Relaxed structures from a DFT study of the gas-phase ligand exchange Ni(CH2CHCH2)2 + Al(CH3)3 → Ni(CH2CHCH2)(CH3) + Al(CH2CHCH2)(CH3)2

They can include metastable forms and fragments. Learned potentials proposed many of the starting structures.

A free molecule (4 C, 8 H and 1 Ni atoms, singlet), relaxed in ωB97X-D3(BJ):
13
pbc="F F F"
Ni 0.056 -0.361 0.585
C -1.99 -0.076 0.241
H -2.142 -1 -0.331
H -2.732 0.141 1.015
C -1.183 0.941 -0.258
H -1.225 1.933 0.209
C -0.052 0.595 -1.071
H -0.162 -0.178 -1.843
H 0.693 1.363 -1.295
C 1.903 -0.752 0.638
H 2.318 -1.239 -0.26
H 2.541 0.111 0.891
H 1.975 -1.479 1.48

The reactants' complex (1 Al, 9 C, 19 H and 1 Ni atoms, singlet), relaxed in ωB97X-D3(BJ):
30
pbc="F F F"
Ni 0.017 1.13 -0.403
C -1.177 1.679 -1.941
H -0.68 2.608 -2.243
H -2.265 1.728 -1.857
C -0.558 0.438 -2.175
H -1.172 -0.469 -2.15
C 0.843 0.297 -2.021
H 1.293 -0.693 -2.09
H 1.502 1.13 -2.296
C -0.456 2.688 0.808
H -1.467 2.875 1.177
H -0.001 3.503 0.234
C 0.357 1.744 1.458
H -0.087 1.124 2.246
C 1.559 1.297 0.857
H 2.119 0.485 1.321
H 2.161 2.003 0.271
Al 0.014 -1.425 0.505
C 1.024 -1.67 2.177
H 2.108 -1.797 2.014
H 0.888 -0.892 2.946
H 0.669 -2.618 2.626
C 0.442 -2.768 -0.869
H 0.121 -3.75 -0.473
H 1.523 -2.857 -1.069
H -0.071 -2.638 -1.837
C -1.874 -0.846 0.655
H -2.279 -1.329 1.565
H -2.474 -1.205 -0.198
H -2.079 0.231 0.761

An intermediate (1 Al, 9 C, 19 H and 1 Ni atoms, singlet), relaxed in ωB97X-D3(BJ):
30
pbc="F F F"
Ni -0.83 0.832 -0.206
C 2.06 0.159 -0.914
H 2.797 0.761 -0.363
H 2.542 -0.561 -1.589
C 1.028 0.954 -1.555
H 0.584 0.543 -2.472
C 0.524 2.161 -1.103
H -0.115 2.761 -1.756
H 1.045 2.694 -0.302
C -2.514 0.05 0.552
H -2.934 0.944 1.028
H -2.482 -0.849 1.17
C -2.518 -0.061 -0.85
H -2.375 -1.045 -1.308
C -2.264 1.098 -1.6
H -2.653 2.066 -1.261
H -2.055 1.021 -2.671
Al 1.025 -0.867 0.523
C -0.076 -2.302 -0.288
H -0.977 -2.57 0.289
H 0.55 -3.212 -0.328
H -0.392 -2.096 -1.325
C 0.098 0.817 1.591
H -0.521 1.729 1.704
H 1.132 1.168 1.751
H -0.179 0.176 2.442
C 2.192 -1.485 1.986
H 2.818 -0.685 2.418
H 1.614 -1.93 2.816
H 2.876 -2.272 1.623
